Relaxed surfaces of CsRbGa2B2O7 (C2221)

Miller indices refer to the conventional cell with roughly a = 9.2 Å, b = 11.7 Å, c = 8.9 Å. A slab's termination, or an adsorbate's site, needn't be the most stable one. Unless it was free, the lattice is the bulk crystal's, which may come from another functional.

A (010) slab (8 B, 4 Cs, 8 Ga, 28 O and 4 Rb atoms), relaxed in r2SCAN:
52
Lattice="8.8763 0 0 0 9.1335 0 0 0 27.2657" pbc="T T F"
Cs 2.219 0 8.461
O 2.219 4.567 8.833
O 0.225 2.275 9.246
O 4.213 6.859 9.246
Rb 6.657 4.567 9.282
B 8.222 1.422 9.888
B 5.093 7.712 9.888
Ga 1.291 3.538 9.997
Ga 3.147 5.595 9.997
O 6.934 1.846 10.093
O 6.381 7.287 10.093
O 8.692 0.171 10.251
O 4.623 8.962 10.251
O 2.532 2.688 11.107
O 4.194 4.466 11.073
O 0.244 4.668 11.073
O 1.907 6.446 11.107
Ga 5.705 1.01 11.204
Ga 7.61 8.124 11.204
B 3.803 3.163 11.335
B 0.635 5.971 11.335
O 4.724 2.341 11.944
O 8.59 6.792 11.944
Rb 2.219 0 12.194
O 6.657 0 12.385
Cs 6.657 4.567 13.146
Cs 2.219 4.567 14.12
O 2.219 0 14.88
Rb 6.657 0 15.071
O 4.152 2.341 15.322
O 0.286 6.792 15.322
B 5.073 3.163 15.931
B 8.241 5.971 15.931
Ga 3.172 1.01 16.062
Ga 1.266 8.124 16.062
O 6.345 2.688 16.159
O 4.682 4.466 16.193
O 8.632 4.668 16.193
O 6.97 6.446 16.159
O 0.185 0.171 17.015
O 4.253 8.962 17.015
O 1.942 1.846 17.173
O 2.496 7.287 17.173
Ga 7.585 3.538 17.269
Ga 5.729 5.595 17.269
B 0.655 1.422 17.378
B 3.784 7.712 17.378
O 8.651 2.275 18.02
Rb 2.219 4.567 17.984
O 4.663 6.859 18.02
O 6.657 4.567 18.432
Cs 6.657 0 18.805

A (101) slab (16 B, 8 Cs, 16 Ga, 56 O and 8 Rb atoms), relaxed in r2SCAN with the first 40 atoms held:
104
Lattice="11.864 0 0 0 12.7361 0 0 0 29.2601" pbc="T T F"
O 4.266 11.1 12.69
O 7.598 4.569 12.849
B 3.712 12.353 12.801
O 1.245 1.728 13.039
Cs 6.421 1.728 13.039
Rb 10.364 1.728 13.039
O 4.687 8.096 13.039
Rb 7.432 8.096 13.039
Cs 11.375 8.096 13.039
Ga 3.511 9.484 12.954
Ga 3.511 6.709 13.123
O 7.598 11.624 13.229
B 3.712 3.84 13.276
O 4.266 5.092 13.387
O 3.563 0.182 14.045
B 8.152 4.644 14.104
Ga 2.421 1.605 14.423
O 3.43 3.17 14.453
O 2.502 9.469 14.52
O 2.369 7.047 14.555
O 8.434 3.449 14.74
O 8.301 5.871 14.705
O 9.362 9.748 14.807
Ga 8.353 11.313 14.837
O 9.495 0 15.215
B 2.22 8.274 15.156
O 10.198 7.826 15.873
O 1.666 1.294 16.032
B 9.644 9.078 15.984
Ga 9.443 6.209 16.137
Rb 1.5 4.822 16.221
Cs 5.443 4.822 16.221
O 10.619 4.822 16.221
Cs 0.489 11.19 16.221
Rb 4.432 11.19 16.221
O 7.177 11.19 16.221
Ga 9.443 3.434 16.306
O 1.666 8.349 16.411
B 9.644 0.565 16.459
O 10.198 1.817 16.57
O 9.108 3.247 8.235
O 2.77 0.062 8.45
Ga 8.496 4.86 8.728
O 9.401 6.41 8.674
O 8.585 11.385 8.836
B 2.389 1.004 9.15
Rb 1.319 10.353 9.222
Cs 0.477 5.414 9.43
B 9.563 2.832 9.49
O 2.14 7.701 9.537
O 10.107 1.628 9.706
O 9.982 8.431 9.731
O 7.066 4.978 9.828
B 9.451 7.191 9.834
Cs 5.681 11.467 9.777
Ga 9.572 12.634 9.815
O 2.017 2.005 9.878
Ga 9.488 10.168 9.933
Rb 4.367 5.27 10.088
O 10.878 11.373 10.217
O 9.521 3.814 10.51
B 2.35 7.816 10.844
O 9.119 6.665 11.084
Ga 8.255 5.028 11.256
O 8.491 12.718 11.377
O 2.392 9.048 11.53
O 8.45 10.266 11.499
O 3.505 0.326 11.634
O 2.465 6.626 11.618
Ga 2.467 1.84 11.703
O 3.543 3.304 12.017
B 8.227 11.522 12.009
O 9.475 9.614 17.243
B 2.295 1.396 17.251
O 8.397 6.292 17.642
Ga 8.399 11.078 17.557
O 9.437 12.592 17.626
O 8.324 3.87 17.731
O 2.518 2.652 17.761
O 2.559 0.2 17.883
Ga 2.323 7.89 18.004
O 3.187 6.253 18.176
B 8.282 5.102 18.416
O 3.589 9.104 18.75
O 4.946 1.545 19.043
Rb 10.299 7.648 19.172
Ga 3.556 2.75 19.327
Ga 3.64 0.284 19.445
B 3.519 5.727 19.426
O 1.134 7.94 19.432
O 7.949 10.913 19.382
Cs 11.613 1.451 19.483
O 4.05 4.487 19.529
O 4.175 11.29 19.554
O 8.072 5.217 19.723
Cs 6.409 7.504 19.83
B 3.631 10.086 19.77
Rb 7.251 2.565 20.038
B 8.321 11.914 20.11
O 2.653 1.533 20.425
Ga 2.564 8.058 20.532
O 3.469 6.508 20.586
O 8.702 0.12 20.811
O 3.176 9.671 21.025

A (131) slab (16 B, 8 Cs, 16 Ga, 56 O and 8 Rb atoms), relaxed in r2SCAN with the first 46 atoms held:
104
Lattice="11.6117 0 0 3.1932 12.3293 0 0 0 30.8034" pbc="T T F"
B 1.045 1.144 12.528
Ga 3.768 2.055 12.504
O 13.404 8.16 12.536
B 5.914 8.825 12.503
Rb 12.278 4.808 12.577
Cs 9.466 8.919 12.587
Ga 6.404 11.662 12.593
O 4.605 12.143 12.624
O 1.923 2.184 12.718
Ga 3.423 7.417 12.743
O 5.553 5.141 13.035
Rb 7.353 2.888 13.445
O 6.57 7.964 13.364
Cs 13.358 11.106 13.436
O 4.537 1.841 14.187
Ga 5.637 6.588 14.204
O 7.084 11.835 14.318
O 3.929 7.158 14.473
B 4.616 0.585 14.762
O 10.876 5.171 14.908
O 11.127 8.209 15.082
O 10.306 10.408 15.23
O 8.265 0.866 15.333
O 10.194 2.245 15.45
B 11.25 9.471 15.611
O 6.496 6.045 15.695
O 5.384 0.464 15.895
B 9.506 1.129 15.862
Cs 1.446 1.223 15.946
B 7.83 5.777 15.887
Ga 10.553 6.688 15.863
Rb 7.452 9.441 15.936
Ga 9.996 3.966 15.952
O 8.197 4.447 15.983
O 8.708 6.817 16.077
Ga 10.208 12.05 16.103
O 12.338 9.774 16.395
O 10.162 0.267 16.723
Cs 5.339 3.41 16.795
Rb 2.527 7.521 16.805
O 11.322 6.474 17.546
Ga 12.422 11.221 17.563
O 10.676 4.138 17.678
O 10.714 11.791 17.832
B 11.401 5.218 18.122
O 6.05 9.804 18.268
O 12.165 8.227 8.175
O 8.101 0.825 8.529
O 11.105 5.414 8.629
O 12.821 11.251 8.575
O 9.24 3.951 8.674
B 9.328 0.203 8.818
O 7.797 9.425 9.113
Ga 11.867 9.77 9.07
Rb 8.423 12.117 9.096
B 10.478 4.343 9.174
Ga 11.139 7.143 9.199
Ga 8.593 2.398 9.294
Cs 2.325 4.943 9.262
B 9.071 9.1 9.277
O 10.086 10.079 9.322
O 10.29 1.065 9.383
O 9.453 7.758 9.555
Cs 6.762 6.924 9.745
Rb 3.668 10.628 10.136
O 11.152 3.663 10.194
O 12.609 9.499 10.794
O 12.086 7.116 10.851
Ga 10.457 2.139 10.958
O 8.642 2.409 11.118
B 12.695 8.243 11.35
O 4.064 0.543 11.534
O 4.35 3.573 11.697
O 3.524 5.773 11.867
O 4.673 8.566 11.96
O 6.592 9.947 12.104
B 4.48 4.84 12.235
O 11.315 1.385 12.318
O 5.001 6.944 18.519
O 3.222 0.508 18.596
O 3.463 5.132 18.701
O 2.126 2.583 18.904
B 3.218 1.757 19.117
B 4.63 5.786 19.081
O 13.318 10.808 19.092
Rb 11.034 1.598 19.239
O 12.075 5.137 19.327
Ga 5.169 8.594 19.327
B 3.053 10.482 19.315
Ga 5.799 11.266 19.328
Cs 8.114 6.572 19.416
O 3.386 9.155 19.412
O 3.95 11.515 19.455
Ga 2.008 4.31 19.609
O 4.394 2.2 19.753
O 5.476 5.102 19.983
Cs 11.532 8.474 20.072
Rb 9.135 11.987 20.087
Ga 4.322 3.829 20.536
O 8.646 9.229 20.632
O 6.362 8.449 20.704
B 7.331 9.488 20.718
O 6.825 10.82 20.775
O 2.756 4.21 21.284

A (111) slab (8 B, 4 Cs, 8 Ga, 28 O and 4 Rb atoms), relaxed in r2SCAN with the first 23 atoms held:
52
Lattice="7.4862 0 0 1.9147 11.4528 0 0 0 27.9329" pbc="T T F"
Ga 7.262 8.555 12.025
O 2.012 4.225 12.072
Cs 7.099 1.531 12.181
O 2.982 2.003 12.166
Rb 3.512 6.868 12.659
B 2.581 3.173 12.766
O 7.483 8.317 13.799
Rb 3.974 0.011 14.045
O 2.644 3.287 14.134
Cs 7.874 5.348 14.523
B 8.422 8.858 14.644
O 5.533 2.606 14.691
O 4.505 5.428 14.988
O 1.953 8.023 15.07
O 8.26 10.143 15.102
O 7.489 1.42 15.235
Ga 4.062 3.631 15.194
O 3.714 10.406 15.343
B 6.55 2.356 15.594
O 4.843 7.614 15.849
Ga 2.139 11.182 15.825
B 4.905 6.252 16.013
Ga 3.424 8.723 15.973
O 7.365 1.711 8.102
Rb 5.881 3.96 8.188
Cs 2.05 10.489 8.29
O 7.581 6.837 8.899
B 0.743 2.104 9.023
O 6.43 9.84 9.267
O 1.661 1.193 9.611
O 0.689 3.416 9.555
O 3.674 3.45 9.712
Ga 6.521 8.09 9.659
B 8.624 6.919 9.839
O 2.197 6.099 9.856
O 4.62 0.612 10.09
Ga 2.145 4.302 10.193
Ga 3.252 1.78 10.315
B 6.651 10.743 10.325
O 8.534 7.983 10.752
O 5.805 7.69 11.268
O 7.096 10.332 11.57
O 6.762 3.054 16.793
O 3.8 3.341 17.016
O 5.538 5.813 17.19
Ga 5.388 4.054 17.354
O 2.086 11.144 17.655
O 3.181 8.986 17.768
Cs 6.342 9.33 18.101
B 3.156 10.335 18.185
Rb 1.649 1.925 18.297
O 4.095 10.872 18.955

A (001) slab (8 B, 4 Cs, 8 Ga, 28 O and 4 Rb atoms), relaxed in r2SCAN with the first 26 atoms held:
52
Lattice="7.4862 0 0 -1.9147 7.2372 0 0 0 33.7765" pbc="T T F"
Cs 7.099 0.298 12.628
Rb 3.974 2.704 12.628
O 1.799 4.378 12.628
O -1.141 4.358 12.984
Ga 1.51 5.931 13.534
B -0.978 4.815 14.27
O 2.928 6.535 14.472
O 0.039 5.673 14.647
O 5.474 1.488 15.047
O 5.569 4.502 15.223
B 4.905 0.286 15.424
Ga 5.347 2.976 16.16
O 4.505 0.011 16.71
O 3.772 2.859 17.066
Rb 1.597 4.534 17.066
Cs -1.527 6.939 17.066
O 6.713 2.88 17.422
Ga 4.062 1.307 17.973
B 6.55 2.423 18.708
O 2.644 0.703 18.91
O 5.533 1.564 19.086
O 0.097 5.749 19.485
O 0.003 2.735 19.661
B 0.667 6.952 19.863
Ga 0.224 4.261 20.598
O 1.067 7.226 21.148
O 3.288 2.19 7.937
Cs 1.306 0.27 7.988
O 6.356 1.347 9.148
Ga 4.461 1.609 9.076
Rb 2.774 4.524 9.231
O 3.833 0.11 10.001
B 6.419 2.429 10.013
O 5.194 3.026 10.244
O 0.101 2.779 10.649
O 0.28 5.749 10.563
B 1.106 6.8 10.948
Ga 0.198 4.276 11.697
O 3.034 0.001 12.262
Rb 3.811 2.745 21.041
O 1.8 4.429 21.495
Cs 0.149 0.676 21.993
O -1.046 4.093 22.031
Ga 1.537 5.974 22.428
B -0.862 4.787 23.22
O -0.007 5.808 23.409
O 2.93 6.623 23.395
O 3.974 1.674 23.654
B 4.918 0.633 23.866
Ga 5.296 2.788 24.263
O 5.829 4.433 24.325
O 6.071 1.153 24.485

A (001) slab (12 B, 6 Cs, 12 Ga, 42 O and 6 Rb atoms), relaxed in r2SCAN with the first 26 atoms held:
78
Lattice="7.4862 0 0 -1.9147 7.2372 0 0 0 42.6527" pbc="T T F"
O 3.772 2.859 17.066
Rb 1.597 4.534 17.066
Cs -1.527 6.939 17.066
O 6.713 2.88 17.422
Ga 4.062 1.307 17.973
B 6.55 2.423 18.708
O 2.644 0.703 18.91
O 5.533 1.564 19.086
O 0.097 5.749 19.485
O 0.003 2.735 19.661
B 0.667 6.952 19.863
Ga 0.224 4.261 20.598
O 1.067 7.226 21.148
Cs 7.099 0.298 21.504
Rb 3.974 2.704 21.504
O 1.799 4.378 21.504
O -1.141 4.358 21.86
Ga 1.51 5.931 22.411
B -0.978 4.815 23.146
O 2.928 6.535 23.348
O 0.039 5.673 23.524
O 5.474 1.488 23.923
O 5.569 4.502 24.099
B 4.905 0.286 24.301
Ga 5.347 2.976 25.036
O 4.505 0.011 25.586
Cs 1.002 0.506 7.963
O 2.983 2.387 8.026
O 6.056 1.614 9.126
Ga 4.154 1.792 9.161
Rb 2.429 4.657 9.359
O 3.599 0.238 10.024
B 6.112 2.674 10.017
O 4.874 3.152 10.405
O -0.173 3.116 10.515
O -0.157 6.138 10.652
B 0.827 7.063 10.998
Ga -0.095 4.551 11.63
Cs 6.791 0.281 12.248
O 2.859 0.268 12.311
O 1.571 4.656 12.412
Rb 3.732 3.004 12.984
O 6.142 4.558 12.984
Ga 1.354 6.12 13.49
B -1.087 4.922 14.283
O 2.834 6.554 14.441
O -0.049 5.754 14.654
O 5.458 1.494 15.028
O 5.526 4.52 15.264
B 4.877 0.295 15.403
Ga 5.353 2.966 16.165
O 4.508 0.017 16.7
O 3.745 2.872 25.918
Rb 1.533 4.576 25.952
Cs -1.732 6.853 26.001
O 6.668 2.95 26.357
Ga 4.001 1.303 26.818
O 2.514 0.557 27.543
B 6.417 2.552 27.652
O 5.425 1.644 27.973
O -0.253 2.989 28.675
O -0.352 5.949 28.66
B 0.486 7.06 28.705
Ga -0.032 4.447 29.726
O 3.013 0.264 29.835
Rb 3.588 3.004 29.874
O 1.608 4.716 30.442
Cs 7.238 0.525 30.484
O 6.3 4.261 31.25
Ga 1.422 6.349 31.261
O -0.161 6.268 32.196
O 2.841 6.961 32.187
B -0.89 5.16 32.347
O 4.09 2.084 32.396
B 4.96 0.995 32.588
Ga 5.54 3.129 32.903
O 6.202 1.426 33.061
O 6.018 4.73 33.513
